Relaxed structures: P-6m2 MoP(10-11) on P3121 AlPO4(0001)

6 cells of MoP(10-11) on 4 of AlPO4(0001), with [10-1-2] along [01-10]; the film is strained by +1.0% and +0.0% in the plane and −0.1% along its normal. The learned potential PET-MAD placed the film on the substrate, for up to three pairs of terminations. DFT then relaxed up to 6 Å on each side of the interface, with the rest of the substrate held and the rest of the film rigid, and the same atoms of each slab alone.

The interface (24 Al, 36 Mo, 96 O and 60 P atoms), relaxed in r2SCAN+rVV10:
216
Lattice="-7.3379 -4.2365 0 4.8919 -8.473 0 0 0 48" pbc="T T F"
O -2.361 -8.274 7.241
O -4.807 -4.038 7.241
O 2.926 -8.211 7.499
O 0.48 -3.975 7.499
O -3.511 -10.1 8.623
O 1.184 -9.879 8.593
P -2.73 -8.74 8.564
Al 4.187 -7.574 8.583
O -5.957 -5.863 8.623
O -1.262 -5.642 8.593
P -5.176 -4.503 8.564
Al 1.741 -3.338 8.583
P 1.972 -8.652 8.654
P -0.474 -4.415 8.654
O -1.421 -11.871 9.192
O -3.867 -7.634 9.192
O 1.276 -7.395 9.2
O -1.17 -3.158 9.2
O -1.676 -8.885 9.688
O 3.298 -8.785 9.732
O -4.122 -4.649 9.688
O 0.852 -4.549 9.732
Al -1.139 -10.412 10.374
Al -3.585 -6.176 10.374
Al 1.242 -6.166 10.419
Al -1.204 -1.93 10.419
O 0.343 -10.226 11.207
O -2.103 -5.99 11.207
O 2.772 -5.958 11.216
O 0.326 -1.721 11.216
O -2.251 -10.922 11.648
O -4.697 -6.685 11.648
O 0.216 -6.67 11.72
O -2.23 -2.434 11.72
P -1.178 -6.508 12.3
P 3.709 -6.5 12.287
P -3.624 -2.271 12.3
P 1.263 -2.264 12.287
O -1.656 -7.855 12.822
O 3.236 -7.855 12.822
O -4.102 -3.619 12.822
O 0.79 -3.619 12.822
O -3.6 -9.748 13.455
O 1.292 -9.748 13.455
O -6.046 -5.511 13.455
O -1.154 -5.511 13.455
Al -2.635 -8.473 14.125
Al 2.257 -8.473 14.125
Al -5.081 -4.237 14.125
Al -0.189 -4.237 14.125
O -1.154 -11.435 14.794
O -3.6 -7.198 14.794
O 1.292 -7.198 14.794
O -1.154 -2.962 14.794
O -1.656 -9.091 15.427
O 3.236 -9.091 15.427
O -4.102 -4.854 15.427
O 0.79 -4.854 15.427
P -1.127 -10.426 15.938
P -3.573 -6.189 15.938
P 1.319 -6.189 15.938
P -1.127 -1.952 15.938
O 0.293 -10.216 16.45
O -2.153 -5.979 16.45
O 2.739 -5.979 16.45
O 0.293 -1.743 16.45
O -1.988 -10.953 17.083
O -4.434 -6.717 17.083
O 0.458 -6.717 17.083
O -1.988 -2.48 17.083
Al -1.129 -6.518 17.752
Al 3.763 -6.518 17.752
Al -3.575 -2.282 17.752
Al 1.317 -2.282 17.752
O -1.75 -7.992 18.421
O 3.142 -7.992 18.421
O -4.196 -3.755 18.421
O 0.696 -3.755 18.421
O -3.529 -9.598 19.055
O 1.363 -9.598 19.055
O -5.975 -5.362 19.055
O -1.083 -5.362 19.055
P -2.638 -8.473 19.566
P 2.255 -8.473 19.566
P -5.083 -4.237 19.566
P -0.192 -4.237 19.566
O -1.083 -11.585 20.078
O -3.529 -7.348 20.078
O 1.363 -7.348 20.078
O -1.083 -3.112 20.078
O -1.75 -8.955 20.711
O 3.142 -8.955 20.711
O -4.196 -4.718 20.711
O 0.696 -4.718 20.711
Al -1.129 -10.428 21.38
Al -3.575 -6.191 21.38
Al 1.317 -6.191 21.38
Al -1.129 -1.955 21.38
O 0.458 -10.229 22.049
O -1.988 -5.993 22.049
O 2.904 -5.993 22.049
O 0.458 -1.756 22.049
O -2.153 -10.967 22.683
O -4.599 -6.73 22.683
O 0.293 -6.73 22.683
O -2.153 -2.494 22.683
P -3.563 -10.707 23.218
P -6.004 -6.496 23.188
P -1.128 -6.517 23.203
P -3.568 -2.207 23.227
O 0.857 -3.63 23.679
O -1.613 -7.836 23.793
O 3.258 -7.773 23.835
O -4.141 -3.481 23.854
O -3.565 -9.64 24.303
O 1.3 -9.578 24.286
O -6.041 -5.472 24.314
O -1.177 -5.447 24.297
Al -0.307 -4.08 24.85
Al -2.6 -8.46 25.12
Al 2.188 -8.33 25.106
Al -5.19 -4.175 25.084
O -1.176 -2.658 25.321
O -3.531 -7.084 25.643
O 1.246 -6.958 25.708
O -1.38 -11.511 25.873
O -4.147 -4.762 26.349
O -1.614 -9.101 26.439
O 0.409 -4.622 26.405
O 2.962 -9.096 26.513
P -0.985 -1.843 26.621
P -3.469 -6.06 26.766
P 1.431 -5.86 26.771
P -1.095 -10.45 26.943
O 2.803 -5.414 27.028
O 0.439 -10.38 27.14
O -2.011 -5.732 27.091
O 0.383 -1.579 27.08
O -1.714 -2.898 27.68
Al -0.8 -4.798 27.888
O -4.137 -6.642 28.006
O 0.552 -6.271 28.008
O -1.765 -10.809 28.307
Al -3.374 -2.342 28.477
Mo -2.316 -9.388 29.985
Mo -4.052 -6.565 29.979
Mo -5.652 -3.626 29.995
Mo 2.14 -8.648 30.096
Mo 0.468 -5.816 30.077
P -3.344 -4.23 30.107
Mo -1.202 -3.012 30.056
P 0.054 -9.821 30.25
P -1.669 -7.066 30.189
P 2.89 -6.337 30.203
P 1.183 -3.517 30.233
P -0.398 -0.68 30.181
Mo -0.266 -8.107 32.026
Mo 4.229 -7.422 32.048
Mo -1.89 -5.303 32.001
Mo 2.603 -4.592 32.022
Mo -3.501 -2.503 32.03
Mo 0.968 -1.764 32.013
P -2.359 -9.353 32.362
P 2.132 -8.65 32.412
P -3.988 -6.51 32.406
P 0.49 -5.813 32.44
P -5.623 -3.687 32.361
P -1.134 -2.996 32.412
Mo -1.039 -10.465 34.12
Mo -2.672 -7.646 34.13
Mo 1.818 -6.94 34.132
Mo -4.305 -4.808 34.124
Mo 0.181 -4.108 34.133
Mo -1.447 -1.288 34.132
P -0.295 -8.154 34.455
P 4.201 -7.442 34.461
P -1.925 -5.328 34.454
P 2.57 -4.617 34.458
P -3.555 -2.5 34.457
P 0.94 -1.787 34.457
Mo -3.455 -9.976 36.208
Mo 1.03 -9.27 36.208
Mo -5.085 -7.152 36.208
Mo -0.601 -6.446 36.208
Mo -6.716 -4.327 36.208
Mo -2.232 -3.621 36.208
P -1.07 -10.482 36.568
P -2.701 -7.658 36.568
P 1.783 -6.952 36.568
P -4.332 -4.834 36.568
P 0.152 -4.128 36.568
P -1.478 -1.303 36.568
Mo -1.368 -8.772 38.292
Mo 3.116 -8.066 38.292
Mo -2.999 -5.948 38.292
Mo 1.485 -5.242 38.292
Mo -4.63 -3.124 38.292
Mo -0.145 -2.417 38.292
P -3.452 -9.976 38.657
P 1.032 -9.269 38.657
P -5.083 -7.151 38.657
P -0.599 -6.445 38.657
P -6.714 -4.327 38.657
P -2.229 -3.621 38.657
Mo -2.091 -11.071 40.282
Mo -3.721 -8.246 40.282
Mo 0.763 -7.54 40.282
Mo -5.352 -5.422 40.282
Mo -0.868 -4.716 40.282
Mo -2.499 -1.891 40.282
P -1.355 -8.764 40.789
P 3.129 -8.058 40.789
P -2.986 -5.939 40.789
P 1.498 -5.233 40.789
P -4.617 -3.115 40.789
P -0.132 -2.409 40.789

The strained slab of P-6m2 MoP(10-11) alone (36 Mo and 36 P atoms), relaxed in r2SCAN+rVV10:
72
Lattice="-7.3379 -4.2365 0 4.8919 -8.473 0 0 0 24" pbc="T T F"
Mo -2.385 -9.362 6.643
Mo 2.099 -8.656 6.643
Mo -4.015 -6.538 6.643
Mo 0.469 -5.832 6.643
Mo -5.646 -3.714 6.643
Mo -1.162 -3.008 6.643
P -0.027 -9.884 6.684
P -1.657 -7.06 6.685
P 2.827 -6.353 6.684
P -3.288 -4.235 6.684
P 1.196 -3.529 6.685
P -0.434 -0.705 6.685
Mo -0.267 -8.14 8.589
Mo 4.218 -7.434 8.589
Mo -1.897 -5.315 8.589
Mo 2.587 -4.609 8.589
Mo -3.528 -2.491 8.589
Mo 0.956 -1.785 8.589
P -2.381 -9.361 8.947
P 2.103 -8.655 8.947
P -4.012 -6.537 8.947
P 0.472 -5.83 8.947
P -5.642 -3.712 8.947
P -1.158 -3.006 8.947
Mo -1.043 -10.471 10.685
Mo -2.673 -7.647 10.685
Mo 1.811 -6.941 10.685
Mo -4.304 -4.823 10.685
Mo 0.18 -4.116 10.685
Mo -1.45 -1.292 10.685
P -0.294 -8.156 11.012
P 4.19 -7.45 11.012
P -1.925 -5.332 11.012
P 2.56 -4.626 11.012
P -3.555 -2.508 11.012
P 0.929 -1.802 11.012
Mo -3.446 -9.976 12.763
Mo 1.038 -9.27 12.763
Mo -5.077 -7.152 12.763
Mo -0.593 -6.446 12.763
Mo -6.707 -4.328 12.763
Mo -2.223 -3.622 12.763
P -1.062 -10.483 13.123
P -2.693 -7.658 13.123
P 1.792 -6.952 13.123
P -4.323 -4.834 13.123
P 0.161 -4.128 13.123
P -1.47 -1.303 13.123
Mo -1.36 -8.772 14.847
Mo 3.124 -8.066 14.847
Mo -2.991 -5.948 14.847
Mo 1.494 -5.242 14.847
Mo -4.621 -3.124 14.847
Mo -0.137 -2.418 14.847
P -3.444 -9.976 15.212
P 1.04 -9.27 15.212
P -5.075 -7.151 15.212
P -0.59 -6.445 15.212
P -6.705 -4.327 15.212
P -2.221 -3.621 15.212
Mo -2.082 -11.071 16.837
Mo -3.713 -8.246 16.837
Mo 0.771 -7.54 16.837
Mo -5.344 -5.422 16.837
Mo -0.859 -4.716 16.837
Mo -2.49 -1.891 16.837
P -1.347 -8.764 17.343
P 3.137 -8.058 17.343
P -2.978 -5.939 17.343
P 1.507 -5.233 17.343
P -4.608 -3.115 17.343
P -0.124 -2.409 17.343
